Relaxed structures from a DFT study of an adlayer of CH on Si-terminated IrSi(011) (axes b < a < c)

They can include metastable forms and reference structures, such as a clean host or a free molecule. Learned potentials proposed many of the starting structures, and made any amorphous part.

A slab (C18H18Ir48Si48), relaxed in rev-vdW-DF2 with the first 48 atoms held:
132
Lattice="13.176 0 0 -5.5698 11.9409 0 0 0 22.5" pbc="T T F"
Si 6.923 2.416 6
Si -0.296 2.818 6
Si 2.237 5.401 6
Si 8.194 5.803 6
Si -2.449 8.386 6
Si 3.507 8.788 6
Si 6.04 11.371 6
Si -1.179 11.774 6
Ir 0.398 0.6 6.788
Ir 4.62 2.107 6.788
Ir 8.888 3.585 6.788
Ir -0.066 5.092 6.788
Ir 4.201 6.571 6.788
Ir 8.423 8.078 6.788
Ir -0.485 9.556 6.788
Ir 3.737 11.063 6.788
Ir 6.696 0.194 7.05
Ir 10.963 1.672 7.05
Ir 2.009 3.179 7.05
Ir 6.277 4.657 7.05
Ir -2.677 6.164 7.05
Ir 1.59 7.643 7.05
Ir 5.812 9.15 7.05
Ir -3.096 10.628 7.05
Si 2.703 0.961 7.837
Si 8.66 1.364 7.837
Si 11.193 3.947 7.837
Si 3.973 4.349 7.837
Si 6.506 6.932 7.837
Si -0.713 7.334 7.837
Si 1.82 9.917 7.837
Si 7.777 10.319 7.837
Si 12.434 0.724 8.916
Si 5.215 1.126 8.916
Si 7.747 3.709 8.916
Si 0.528 4.111 8.916
Si 3.061 6.694 8.916
Si 9.018 7.096 8.916
Si -1.625 9.68 8.916
Si 4.331 10.082 8.916
Ir 10.131 0.415 9.704
Ir 1.222 1.894 9.704
Ir 5.444 3.401 9.704
Ir 9.712 4.879 9.704
Ir 0.758 6.386 9.704
Ir 5.025 7.864 9.704
Ir -3.929 9.371 9.704
Ir 0.339 10.849 9.704
Ir 7.527 1.501 9.886
Ir -1.382 2.961 9.919
Ir 2.848 4.503 9.94
Ir -1.843 7.466 9.915
Ir -2.243 11.938 9.94
Ir 7.106 5.969 10.024
Ir 6.652 10.441 9.95
Ir 2.416 8.933 10.068
Si 3.486 2.313 10.645
Si -1.202 5.28 10.614
Si 7.292 8.283 10.717
Si 2.635 11.246 10.729
Si 9.383 2.702 10.828
Si 4.803 5.6 10.846
Si -4.565 11.567 10.836
Si 0.09 8.533 10.922
Si 0.064 1.806 11.826
Si 6.045 2.485 11.783
Si 1.248 5.299 11.754
Si 3.737 7.707 11.768
Si -3.264 8.267 11.771
Si 5.171 11.313 11.765
Si 8.473 4.924 11.885
Si -0.705 10.829 11.857
Ir 10.872 1.716 12.365
Ir -2.636 5.984 12.411
Ir -3.023 10.587 12.423
Ir 6.908 0.291 12.48
Ir 4.222 1.087 12.491
Ir 2.054 2.974 12.471
Ir -0.575 3.983 12.465
Ir 8.006 7.152 12.624
Ir 6.143 4.786 12.703
Ir 1.489 7.538 12.7
Ir 6.066 9.178 12.749
Ir 3.348 10.114 12.769
Ir 3.377 5.464 13.002
Ir 7.24 11.703 13.041
Ir 8.072 2.817 13.092
Ir -1.047 8.724 13.286
C 4.338 8.44 13.387
C 0.211 10.768 13.607
C 0.923 1.417 13.743
C 9.338 4.513 13.79
Si 2.457 0.492 13.93
Si 10.802 3.48 13.931
C -1.556 6.806 14.025
C 3.138 3.721 14.091
C 11.174 0.562 14.189
C 7.956 1.07 14.177
Si -0.119 5.59 14.183
C 5.029 5.786 14.236
C 1.736 6.067 14.212
Si 6.224 7.182 14.164
Si 4.655 2.658 14.263
C 6.402 3.399 14.292
H 4.018 8.021 14.344
Si 8.675 8.813 14.313
C -2.749 9.484 14.281
Si 1.541 9.78 14.34
C 7.292 10.05 14.264
H -0.444 11.237 14.337
Si 3.835 11.886 14.298
C 0.562 8.256 14.475
H 0.471 1.936 14.585
H 8.895 5.066 14.618
C -0.828 4.009 14.782
C 3.942 1.075 14.878
H -2.167 6.879 14.942
H 2.534 3.798 15.01
C 7.849 7.307 14.993
C 3.131 10.343 15.034
H 7.306 1.079 15.065
H 11.543 1.121 15.067
H 6.707 3.891 15.231
H 4.99 5.272 15.209
H 2.118 6.461 15.168
H -2.486 10.084 15.172
H 6.733 10.155 15.208
H -0.202 3.301 15.331
H 0.442 7.624 15.362
H 4.545 0.364 15.454
H 8.311 6.523 15.602
H 3.746 9.63 15.598

A slab (C18H18Ir48Si48), relaxed in rev-vdW-DF2 with the first 48 atoms held:
132
Lattice="13.176 0 0 -5.5698 11.9409 0 0 0 22.5" pbc="T T F"
Si 6.923 2.416 6
Si -0.296 2.818 6
Si 2.237 5.401 6
Si 8.194 5.803 6
Si -2.449 8.386 6
Si 3.507 8.788 6
Si 6.04 11.371 6
Si -1.179 11.774 6
Ir 0.398 0.6 6.788
Ir 4.62 2.107 6.788
Ir 8.888 3.585 6.788
Ir -0.066 5.092 6.788
Ir 4.201 6.571 6.788
Ir 8.423 8.078 6.788
Ir -0.485 9.556 6.788
Ir 3.737 11.063 6.788
Ir 6.696 0.194 7.05
Ir 10.963 1.672 7.05
Ir 2.009 3.179 7.05
Ir 6.277 4.657 7.05
Ir -2.677 6.164 7.05
Ir 1.59 7.643 7.05
Ir 5.812 9.15 7.05
Ir -3.096 10.628 7.05
Si 2.703 0.961 7.837
Si 8.66 1.364 7.837
Si 11.193 3.947 7.837
Si 3.973 4.349 7.837
Si 6.506 6.932 7.837
Si -0.713 7.334 7.837
Si 1.82 9.917 7.837
Si 7.777 10.319 7.837
Si 12.434 0.724 8.916
Si 5.215 1.126 8.916
Si 7.747 3.709 8.916
Si 0.528 4.111 8.916
Si 3.061 6.694 8.916
Si 9.018 7.096 8.916
Si -1.625 9.68 8.916
Si 4.331 10.082 8.916
Ir 10.131 0.415 9.704
Ir 1.222 1.894 9.704
Ir 5.444 3.401 9.704
Ir 9.712 4.879 9.704
Ir 0.758 6.386 9.704
Ir 5.025 7.864 9.704
Ir -3.929 9.371 9.704
Ir 0.339 10.849 9.704
Ir 7.537 1.486 9.896
Ir -1.385 2.97 9.928
Ir 2.837 4.506 9.93
Ir -1.836 7.479 9.929
Ir 6.652 10.465 9.903
Ir -2.251 11.933 9.942
Ir 7.103 5.96 10.008
Ir 2.417 8.936 10.071
Si 3.485 2.317 10.637
Si -1.214 5.293 10.628
Si 7.325 8.273 10.638
Si 9.397 2.689 10.823
Si 4.773 5.642 10.794
Si 2.645 11.208 10.801
Si -4.58 11.581 10.815
Si 0.119 8.525 10.927
Si 0.035 1.855 11.79
Si 6.063 2.41 11.753
Si 1.233 5.339 11.761
Si 3.848 7.825 11.828
Si -3.36 8.224 11.768
Si -0.755 10.808 11.823
Si 5.11 11.315 11.798
Si 8.465 4.9 11.869
Ir 10.858 1.717 12.405
Ir 2.045 2.993 12.438
Ir -2.664 6.007 12.443
Ir 6.004 9.169 12.437
Ir -3.064 10.558 12.418
Ir 6.892 0.232 12.494
Ir 4.212 1.077 12.479
Ir -0.588 4.018 12.481
Ir 6.103 4.729 12.599
Ir 7.869 7.079 12.604
Ir 1.542 7.594 12.733
Ir 3.386 5.526 12.928
Ir 3.414 9.946 12.985
Ir 7.255 11.75 12.993
Ir 8.065 2.794 13.061
Ir -1.069 8.679 13.257
C 0.077 10.719 13.59
C 0.912 1.448 13.702
C 9.309 4.505 13.795
Si 2.431 0.498 13.898
Si 10.795 3.499 13.95
C 3.132 3.773 14.04
C 7.317 10.031 14.03
C 5.055 5.767 14.115
C -1.546 6.785 14.053
C 11.162 0.548 14.217
C 7.944 1.073 14.166
Si 4.631 2.691 14.231
C 6.39 3.403 14.238
Si -0.094 5.59 14.21
C 1.76 6.098 14.197
Si 5.891 7.39 14.189
Si 8.635 8.764 14.204
C 4.843 8.942 14.197
C -2.783 9.415 14.248
Si 1.452 9.822 14.341
H -0.587 11.18 14.314
Si 3.81 11.882 14.362
H 0.453 1.959 14.545
C 0.537 8.264 14.482
H 8.842 5.045 14.621
C 3.919 1.105 14.834
C -0.829 4.017 14.804
C 7.636 7.364 14.848
H 7.285 1.106 15.046
H 2.539 3.871 14.964
H -2.145 6.868 14.976
H 5.154 9.606 15.012
H 6.772 10.135 14.979
H 11.552 1.104 15.089
H 5.012 5.273 15.101
H 2.166 6.473 15.15
H 6.698 3.922 15.16
H -2.535 9.999 15.153
C 2.935 10.45 15.189
H -0.216 3.289 15.342
H 4.537 0.408 15.411
H 8.015 6.515 15.428
H 0.422 7.626 15.367
H 3.4 9.752 15.892

A slab (C19H19Ir48Si48), relaxed in rev-vdW-DF2 with the first 48 atoms held:
134
Lattice="13.176 0 0 -5.5698 11.9409 0 0 0 22.5" pbc="T T F"
Si 6.923 2.416 6
Si -0.296 2.818 6
Si 2.237 5.401 6
Si 8.194 5.803 6
Si -2.449 8.386 6
Si 3.507 8.788 6
Si 6.04 11.371 6
Si -1.179 11.774 6
Ir 0.398 0.6 6.788
Ir 4.62 2.107 6.788
Ir 8.888 3.585 6.788
Ir -0.066 5.092 6.788
Ir 4.201 6.571 6.788
Ir 8.423 8.078 6.788
Ir -0.485 9.556 6.788
Ir 3.737 11.063 6.788
Ir 6.696 0.194 7.05
Ir 10.963 1.672 7.05
Ir 2.009 3.179 7.05
Ir 6.277 4.657 7.05
Ir -2.677 6.164 7.05
Ir 1.59 7.643 7.05
Ir 5.812 9.15 7.05
Ir -3.096 10.628 7.05
Si 2.703 0.961 7.837
Si 8.66 1.364 7.837
Si 11.193 3.947 7.837
Si 3.973 4.349 7.837
Si 6.506 6.932 7.837
Si -0.713 7.334 7.837
Si 1.82 9.917 7.837
Si 7.777 10.319 7.837
Si 12.434 0.724 8.916
Si 5.215 1.126 8.916
Si 7.747 3.709 8.916
Si 0.528 4.111 8.916
Si 3.061 6.694 8.916
Si 9.018 7.096 8.916
Si -1.625 9.68 8.916
Si 4.331 10.082 8.916
Ir 10.131 0.415 9.704
Ir 1.222 1.894 9.704
Ir 5.444 3.401 9.704
Ir 9.712 4.879 9.704
Ir 0.758 6.386 9.704
Ir 5.025 7.864 9.704
Ir -3.929 9.371 9.704
Ir 0.339 10.849 9.704
Ir 7.547 1.519 9.906
Ir 2.841 4.498 9.949
Ir -1.833 7.482 9.894
Ir 6.637 10.464 9.869
Ir -2.26 11.931 9.945
Ir 11.765 2.95 10.027
Ir 7.109 5.948 10.026
Ir 2.434 8.923 10.056
Si 7.309 8.275 10.622
Si 3.49 2.308 10.652
Si -1.2 5.286 10.659
Si 2.651 11.233 10.685
Si 4.817 5.59 10.834
Si 9.438 2.624 10.913
Si 0.095 8.561 10.88
Si -4.617 11.611 10.854
Si 1.221 5.26 11.747
Si -3.343 8.353 11.746
Si 0.003 1.904 11.845
Si 6.036 2.446 11.776
Si -0.771 10.854 11.821
Si 5.175 11.493 11.78
Si 8.532 4.929 11.876
Si 3.83 7.696 11.873
Ir 6.85 0.22 12.39
Ir -2.556 6.226 12.435
Ir 6.191 9.426 12.443
Ir -3.073 10.633 12.45
Ir 4.195 1.101 12.514
Ir 2.033 2.96 12.483
Ir -0.639 4.077 12.601
Ir 7.933 7.141 12.589
Ir 1.526 7.551 12.638
Ir 6.185 4.681 12.703
Ir 3.372 10.006 12.652
Ir 10.832 1.771 12.763
Ir 3.385 5.419 12.959
Ir 7.283 11.813 13.12
Ir -1.061 8.747 13.245
Ir 8.199 2.843 13.3
C 4.779 8.373 13.392
C 0.132 10.727 13.593
C 9.464 4.891 13.674
C 0.935 1.506 13.814
Si 2.437 0.521 13.982
C 7.846 0.905 14.047
Si 6.059 7.077 14.011
C 3.139 3.695 14.091
C -1.491 6.864 14.081
C 4.985 5.633 14.228
Si 0.001 5.694 14.226
C 1.842 6.129 14.198
Si 1.55 9.775 14.196
C 7.22 10.04 14.173
Si 3.855 11.804 14.202
Si 4.669 2.629 14.299
Si 10.809 3.838 14.324
Si 8.595 8.806 14.267
C -2.81 9.47 14.26
C 11.252 0.367 14.355
C 6.435 3.379 14.363
H 8.856 5.397 14.428
C 0.575 8.273 14.408
H 4.36 8.512 14.401
H -0.462 11.205 14.367
C 9.756 2.397 14.544
H 0.499 2.058 14.648
C 3.929 1.066 14.939
C 7.635 7.366 14.917
C 3.114 10.306 14.946
H 7.248 0.93 14.975
H 2.547 3.817 15.014
C -0.735 4.214 14.982
H -2.077 6.95 15.014
H 2.259 6.566 15.12
H 6.569 10.028 15.062
H 4.936 5.14 15.21
H -2.55 10.04 15.171
H 11.569 0.863 15.287
H 6.67 3.92 15.294
H 0.487 7.674 15.323
H 9.663 1.763 15.435
H 4.518 0.336 15.506
H -0.17 3.46 15.537
H 8.036 6.553 15.536
H 3.683 9.609 15.574

A slab (C19H19Ir48Si48), relaxed in rev-vdW-DF2 with the first 48 atoms held:
134
Lattice="13.176 0 0 -5.5698 11.9409 0 0 0 22.5" pbc="T T F"
Si 6.923 2.416 6
Si -0.296 2.818 6
Si 2.237 5.401 6
Si 8.194 5.803 6
Si -2.449 8.386 6
Si 3.507 8.788 6
Si 6.04 11.371 6
Si -1.179 11.774 6
Ir 0.398 0.6 6.788
Ir 4.62 2.107 6.788
Ir 8.888 3.585 6.788
Ir -0.066 5.092 6.788
Ir 4.201 6.571 6.788
Ir 8.423 8.078 6.788
Ir -0.485 9.556 6.788
Ir 3.737 11.063 6.788
Ir 6.696 0.194 7.05
Ir 10.963 1.672 7.05
Ir 2.009 3.179 7.05
Ir 6.277 4.657 7.05
Ir -2.677 6.164 7.05
Ir 1.59 7.643 7.05
Ir 5.812 9.15 7.05
Ir -3.096 10.628 7.05
Si 2.703 0.961 7.837
Si 8.66 1.364 7.837
Si 11.193 3.947 7.837
Si 3.973 4.349 7.837
Si 6.506 6.932 7.837
Si -0.713 7.334 7.837
Si 1.82 9.917 7.837
Si 7.777 10.319 7.837
Si 12.434 0.724 8.916
Si 5.215 1.126 8.916
Si 7.747 3.709 8.916
Si 0.528 4.111 8.916
Si 3.061 6.694 8.916
Si 9.018 7.096 8.916
Si -1.625 9.68 8.916
Si 4.331 10.082 8.916
Ir 10.131 0.415 9.704
Ir 1.222 1.894 9.704
Ir 5.444 3.401 9.704
Ir 9.712 4.879 9.704
Ir 0.758 6.386 9.704
Ir 5.025 7.864 9.704
Ir -3.929 9.371 9.704
Ir 0.339 10.849 9.704
Ir 7.54 1.498 9.903
Ir 2.844 4.505 9.943
Ir -1.83 7.497 9.907
Ir 6.646 10.471 9.857
Ir 11.774 2.964 10.025
Ir 7.113 5.97 10.028
Ir 2.416 8.937 10.043
Ir -2.269 11.928 10.029
Si 7.358 8.27 10.607
Si 3.492 2.325 10.676
Si -1.197 5.299 10.651
Si 4.797 5.635 10.804
Si 2.671 11.209 10.781
Si -4.609 11.586 10.835
Si 9.419 2.646 10.884
Si 0.109 8.589 10.879
Si 6.079 2.465 11.775
Si 8.5 4.988 11.845
Si 1.246 5.326 11.756
Si 3.855 7.848 11.805
Si -3.351 8.404 11.773
Si -0.76 10.906 11.848
Si 5.162 11.402 11.792
Si -0.003 1.894 11.865
Ir 5.887 9.144 12.208
Ir -2.578 6.244 12.416
Ir 6.875 0.251 12.459
Ir 2.045 3.038 12.484
Ir 4.218 1.165 12.556
Ir -0.627 4.082 12.585
Ir 10.802 1.758 12.69
Ir 6.175 4.768 12.659
Ir 7.914 7.205 12.678
Ir 1.568 7.618 12.661
Ir -3.111 10.67 12.669
Ir 3.443 5.569 12.928
Ir 3.44 10.02 12.964
Ir 7.261 11.788 13.104
Ir -0.978 8.779 13.232
Ir 8.175 2.93 13.287
C 0.115 10.778 13.641
C 9.344 4.969 13.692
C 0.909 1.534 13.803
C -1.451 6.88 14.029
Si 2.494 0.704 14.065
C 7.824 1.017 14.119
C 3.193 3.836 14.066
C 5.088 5.925 14.11
C 5.025 9.21 14.112
Si 10.799 3.963 14.227
Si 0.047 5.721 14.198
C 1.881 6.184 14.191
Si 5.892 7.583 14.161
C -4.781 10.628 14.229
C 11.242 0.408 14.328
Si 4.707 2.769 14.299
Si 8.798 8.845 14.281
Si 1.504 9.864 14.346
C 9.804 2.473 14.435
C 6.444 3.53 14.354
C 0.616 8.297 14.428
C -2.559 9.362 14.375
H -0.536 11.259 14.367
Si 3.807 11.898 14.356
H 8.768 5.438 14.495
H 0.406 2.086 14.599
H 5.455 9.931 14.82
C 7.592 7.62 14.898
H 7.196 1.078 15.024
C 3.987 1.23 15.002
H 2.599 3.951 14.988
C -0.749 4.273 14.951
H -2.021 6.961 14.973
H 5.045 5.454 15.108
H 2.29 6.61 15.121
H 11.62 0.967 15.201
C 2.992 10.446 15.188
H -4.457 11.106 15.185
H 6.678 4.097 15.27
H 0.484 7.677 15.325
H -2.313 9.958 15.272
H 9.745 1.91 15.381
H -0.237 3.495 15.526
H 7.933 6.753 15.482
H 4.571 0.506 15.582
H 3.508 9.744 15.849

A slab (C19H19Ir48Si48), relaxed in rev-vdW-DF2 with the first 48 atoms held:
134
Lattice="13.176 0 0 -5.5698 11.9409 0 0 0 22.5" pbc="T T F"
Si 6.923 2.416 6
Si -0.296 2.818 6
Si 2.237 5.401 6
Si 8.194 5.803 6
Si -2.449 8.386 6
Si 3.507 8.788 6
Si 6.04 11.371 6
Si -1.179 11.774 6
Ir 0.398 0.6 6.788
Ir 4.62 2.107 6.788
Ir 8.888 3.585 6.788
Ir -0.066 5.092 6.788
Ir 4.201 6.571 6.788
Ir 8.423 8.078 6.788
Ir -0.485 9.556 6.788
Ir 3.737 11.063 6.788
Ir 6.696 0.194 7.05
Ir 10.963 1.672 7.05
Ir 2.009 3.179 7.05
Ir 6.277 4.657 7.05
Ir -2.677 6.164 7.05
Ir 1.59 7.643 7.05
Ir 5.812 9.15 7.05
Ir -3.096 10.628 7.05
Si 2.703 0.961 7.837
Si 8.66 1.364 7.837
Si 11.193 3.947 7.837
Si 3.973 4.349 7.837
Si 6.506 6.932 7.837
Si -0.713 7.334 7.837
Si 1.82 9.917 7.837
Si 7.777 10.319 7.837
Si 12.434 0.724 8.916
Si 5.215 1.126 8.916
Si 7.747 3.709 8.916
Si 0.528 4.111 8.916
Si 3.061 6.694 8.916
Si 9.018 7.096 8.916
Si -1.625 9.68 8.916
Si 4.331 10.082 8.916
Ir 10.131 0.415 9.704
Ir 1.222 1.894 9.704
Ir 5.444 3.401 9.704
Ir 9.712 4.879 9.704
Ir 0.758 6.386 9.704
Ir 5.025 7.864 9.704
Ir -3.929 9.371 9.704
Ir 0.339 10.849 9.704
Ir 7.544 1.499 9.906
Ir 2.84 4.508 9.941
Ir -1.831 7.486 9.9
Ir 6.651 10.477 9.897
Ir 3.313 0 9.953
Ir 11.765 2.957 10.019
Ir 7.11 5.962 10.028
Ir 2.42 8.932 10.06
Si 3.487 2.321 10.648
Si 7.325 8.276 10.64
Si -1.198 5.291 10.651
Si 4.802 5.623 10.8
Si 2.669 11.207 10.76
Si -4.598 11.611 10.833
Si 9.432 2.622 10.893
Si 0.098 8.566 10.883
Si 0.002 1.92 11.828
Si 6.063 2.421 11.762
Si 8.502 4.921 11.841
Si 1.225 5.317 11.758
Si 3.862 7.815 11.808
Si -3.37 8.335 11.752
Si -0.781 10.867 11.808
Si 5.122 11.413 11.81
Ir 6.851 0.21 12.422
Ir -2.59 6.208 12.422
Ir 6.026 9.229 12.418
Ir 4.194 1.123 12.514
Ir 2.04 3.025 12.454
Ir -3.075 10.632 12.458
Ir -0.636 4.083 12.591
Ir 6.16 4.692 12.644
Ir 7.889 7.107 12.632
Ir 10.818 1.753 12.721
Ir 1.534 7.598 12.661
Ir 3.431 5.548 12.917
Ir 3.398 9.929 12.917
Ir 7.266 11.794 13.036
Ir -1.063 8.753 13.228
Ir 8.18 2.866 13.279
C 0.054 10.742 13.603
C 0.898 1.516 13.747
C 9.375 4.896 13.676
Si 2.416 0.561 13.951
C 3.156 3.802 14.047
C -1.493 6.863 14.05
C 7.318 10.032 14.011
C 7.821 0.949 14.081
C 5.075 5.778 14.12
C 4.844 8.942 14.139
Si 0.019 5.71 14.211
C 1.859 6.171 14.191
Si 5.902 7.405 14.173
Si 8.659 8.794 14.211
C 11.224 0.358 14.322
Si 4.655 2.707 14.271
C 6.422 3.438 14.335
Si 10.802 3.888 14.261
C -2.767 9.467 14.265
Si 1.452 9.834 14.289
H -0.578 11.226 14.341
Si 3.8 11.826 14.318
C 0.549 8.28 14.422
C 9.781 2.416 14.476
H 8.786 5.372 14.464
H 0.424 2.052 14.57
C 3.902 1.144 14.901
C 7.621 7.432 14.887
H 7.199 1.004 14.99
H 2.565 3.924 14.97
C -0.747 4.241 14.962
H -2.066 6.95 14.99
H 5.136 9.608 14.959
H 6.772 10.105 14.961
H 5.009 5.298 15.111
H 2.275 6.608 15.113
H 11.591 0.878 15.225
H -2.514 10.036 15.177
C 2.933 10.411 15.152
H 6.652 4.002 15.254
H 0.444 7.667 15.328
H 9.702 1.831 15.404
H 4.501 0.429 15.475
H -0.208 3.471 15.524
H 7.97 6.582 15.486
H 3.393 9.694 15.838

A slab (C19H19Ir48Si48), relaxed in rev-vdW-DF2 with the first 48 atoms held:
134
Lattice="13.176 0 0 -5.5698 11.9409 0 0 0 22.5" pbc="T T F"
Si 6.923 2.416 6
Si -0.296 2.818 6
Si 2.237 5.401 6
Si 8.194 5.803 6
Si -2.449 8.386 6
Si 3.507 8.788 6
Si 6.04 11.371 6
Si -1.179 11.774 6
Ir 0.398 0.6 6.788
Ir 4.62 2.107 6.788
Ir 8.888 3.585 6.788
Ir -0.066 5.092 6.788
Ir 4.201 6.571 6.788
Ir 8.423 8.078 6.788
Ir -0.485 9.556 6.788
Ir 3.737 11.063 6.788
Ir 6.696 0.194 7.05
Ir 10.963 1.672 7.05
Ir 2.009 3.179 7.05
Ir 6.277 4.657 7.05
Ir -2.677 6.164 7.05
Ir 1.59 7.643 7.05
Ir 5.812 9.15 7.05
Ir -3.096 10.628 7.05
Si 2.703 0.961 7.837
Si 8.66 1.364 7.837
Si 11.193 3.947 7.837
Si 3.973 4.349 7.837
Si 6.506 6.932 7.837
Si -0.713 7.334 7.837
Si 1.82 9.917 7.837
Si 7.777 10.319 7.837
Si 12.434 0.724 8.916
Si 5.215 1.126 8.916
Si 7.747 3.709 8.916
Si 0.528 4.111 8.916
Si 3.061 6.694 8.916
Si 9.018 7.096 8.916
Si -1.625 9.68 8.916
Si 4.331 10.082 8.916
Ir 10.131 0.415 9.704
Ir 1.222 1.894 9.704
Ir 5.444 3.401 9.704
Ir 9.712 4.879 9.704
Ir 0.758 6.386 9.704
Ir 5.025 7.864 9.704
Ir -3.929 9.371 9.704
Ir 0.339 10.849 9.704
Ir 7.531 1.505 9.906
Ir 2.835 4.5 9.94
Ir -1.84 7.478 9.895
Ir 6.638 10.467 9.863
Ir 11.752 2.933 10.024
Ir 7.118 5.956 10.034
Ir 2.422 8.904 10.024
Ir -2.266 11.929 9.95
Si 3.509 2.318 10.64
Si 7.296 8.289 10.644
Si 2.666 11.216 10.622
Si -1.217 5.28 10.667
Si 4.812 5.596 10.816
Si -4.597 11.612 10.811
Si 0.078 8.57 10.876
Si 9.437 2.599 10.962
Si 0.031 1.93 11.815
Si 6.176 2.443 11.811
Si 1.165 5.236 11.75
Si -3.361 8.366 11.75
Si -0.863 10.854 11.807
Si 5.195 11.521 11.788
Si 8.542 4.939 11.915
Si 3.81 7.703 11.869
Ir 6.708 0.08 12.232
Ir -2.533 6.261 12.439
Ir 4.218 1.172 12.51
Ir 2.047 2.991 12.463
Ir 6.191 9.504 12.456
Ir -3.106 10.642 12.493
Ir -0.728 4.015 12.626
Ir 7.914 7.152 12.603
Ir 1.49 7.555 12.624
Ir 3.337 10.001 12.596
Ir 6.127 4.776 12.717
Ir 3.338 5.461 12.94
Ir 7.424 11.861 13.126
Ir 10.711 1.631 13.191
Ir -1.077 8.772 13.267
Ir 8.118 3.05 13.445
C 4.737 8.46 13.398
C 0.054 10.7 13.617
C 9.52 4.967 13.709
Si 8.932 0.191 13.827
C 1.09 1.569 13.802
C 7.391 1.143 13.881
Si 2.538 0.522 14.03
Si 6 7.148 13.983
C 3.103 3.742 14.091
C -1.497 6.875 14.1
Si -0.048 5.665 14.228
C 4.901 5.729 14.226
C 1.781 6.131 14.178
Si 1.555 9.845 14.173
C 7.19 10.084 14.201
Si 4.65 2.717 14.309
Si 8.556 8.83 14.283
C -2.836 9.472 14.3
C 11.79 0.642 14.449
C 6.365 3.571 14.441
C 0.609 8.31 14.401
H 4.323 8.591 14.413
H -0.511 11.216 14.386
Si 10.713 3.808 14.472
H 8.976 5.553 14.458
H 0.648 2.108 14.641
H 6.781 1.074 14.791
C 9.543 2.463 14.831
C 3.142 10.579 14.753
C 7.573 7.399 14.911
C 3.996 1.13 14.988
H 2.492 3.857 15.003
C -0.769 4.179 14.981
H -2.092 6.951 15.027
H 2.195 6.552 15.107
H 6.541 10.113 15.095
H 4.831 5.25 15.212
H -2.581 10.039 15.214
H 0.514 7.715 15.317
H 6.544 4.14 15.367
H 11.692 0.495 15.538
H -0.186 3.43 15.526
H 7.944 6.572 15.53
H 3.847 10.114 15.45
H 4.632 0.445 15.559
H 9.368 1.822 15.703

A slab (C20H20Ir48Si48), relaxed in rev-vdW-DF2 with the first 48 atoms held:
136
Lattice="13.176 0 0 -5.5698 11.9409 0 0 0 22.5" pbc="T T F"
Si 6.923 2.416 6
Si -0.296 2.818 6
Si 2.237 5.401 6
Si 8.194 5.803 6
Si -2.449 8.386 6
Si 3.507 8.788 6
Si 6.04 11.371 6
Si -1.179 11.774 6
Ir 0.398 0.6 6.788
Ir 4.62 2.107 6.788
Ir 8.888 3.585 6.788
Ir -0.066 5.092 6.788
Ir 4.201 6.571 6.788
Ir 8.423 8.078 6.788
Ir -0.485 9.556 6.788
Ir 3.737 11.063 6.788
Ir 6.696 0.194 7.05
Ir 10.963 1.672 7.05
Ir 2.009 3.179 7.05
Ir 6.277 4.657 7.05
Ir -2.677 6.164 7.05
Ir 1.59 7.643 7.05
Ir 5.812 9.15 7.05
Ir -3.096 10.628 7.05
Si 2.703 0.961 7.837
Si 8.66 1.364 7.837
Si 11.193 3.947 7.837
Si 3.973 4.349 7.837
Si 6.506 6.932 7.837
Si -0.713 7.334 7.837
Si 1.82 9.917 7.837
Si 7.777 10.319 7.837
Si 12.434 0.724 8.916
Si 5.215 1.126 8.916
Si 7.747 3.709 8.916
Si 0.528 4.111 8.916
Si 3.061 6.694 8.916
Si 9.018 7.096 8.916
Si -1.625 9.68 8.916
Si 4.331 10.082 8.916
Ir 10.131 0.415 9.704
Ir 1.222 1.894 9.704
Ir 5.444 3.401 9.704
Ir 9.712 4.879 9.704
Ir 0.758 6.386 9.704
Ir 5.025 7.864 9.704
Ir -3.929 9.371 9.704
Ir 0.339 10.849 9.704
Ir 7.533 1.509 9.894
Ir 2.858 4.516 9.946
Ir -1.843 7.486 9.89
Ir 6.658 10.469 9.897
Ir 11.77 2.954 10.016
Ir -2.268 11.928 10.024
Ir 7.104 5.98 10.066
Ir 2.416 8.912 10.107
Si 3.493 2.329 10.67
Si -1.198 5.292 10.656
Si 7.346 8.295 10.697
Si 2.644 11.239 10.699
Si -4.593 11.597 10.833
Si 9.42 2.65 10.882
Si 4.797 5.591 10.876
Si 0.08 8.587 10.867
Si 6.074 2.495 11.783
Si 1.249 5.3 11.755
Si 3.997 7.91 11.756
Si -3.329 8.43 11.768
Si -0.78 10.911 11.84
Si 5.116 11.388 11.776
Si 0.014 1.904 11.878
Si 8.538 5.003 11.863
Ir 6.83 0.231 12.397
Ir -2.544 6.265 12.442
Ir 5.928 9.236 12.423
Ir 2.075 3.082 12.487
Ir 4.218 1.185 12.552
Ir -0.629 4.08 12.587
Ir 10.807 1.713 12.676
Ir 6.218 4.801 12.72
Ir 7.98 7.226 12.711
Ir 3.227 9.986 12.72
Ir -3.101 10.687 12.675
Ir 1.487 7.533 12.788
Ir 7.296 11.773 13.083
Ir 3.486 5.722 13.166
Ir -0.974 8.784 13.238
Ir 8.198 2.889 13.259
C 3.342 7.86 13.519
C 9.456 4.898 13.648
C 0.1 10.796 13.646
C 0.905 1.528 13.807
C 7.824 0.957 14.033
Si 2.503 0.724 14.066
C 3.227 3.861 14.082
C -1.482 6.88 14.08
Si 10.809 3.826 14.25
Si -0.028 5.671 14.236
C -4.759 10.593 14.244
Si 3.828 11.844 14.161
C 11.256 0.323 14.283
Si 4.729 2.76 14.294
C 5.22 5.809 14.311
Si 8.893 8.811 14.344
C 5.8 9.057 14.312
C 6.493 3.466 14.354
H 8.858 5.375 14.428
C 1.78 6.128 14.368
Si 6.307 7.314 14.433
C -2.511 9.412 14.395
Si 1.476 9.893 14.379
H -0.566 11.28 14.357
C 9.77 2.379 14.458
C 0.553 8.341 14.517
H 0.386 2.073 14.597
H 3.553 7.96 14.583
H 7.242 1.007 14.97
C 3.98 1.248 15.025
H 2.621 3.91 15.001
C -0.777 4.205 14.993
H -2.063 6.989 15.013
H 5.608 9.844 15.045
C 3.094 10.385 14.999
C 7.995 7.41 15.12
H 11.586 0.859 15.19
H -4.445 11.099 15.191
H 6.759 3.986 15.288
H 5.158 5.243 15.254
H 2.11 6.609 15.303
H -2.248 10.02 15.28
H 9.685 1.764 15.365
H 0.385 7.732 15.41
H 4.557 0.526 15.614
H -0.217 3.462 15.57
H 3.662 9.677 15.61
H 8.543 6.624 15.653
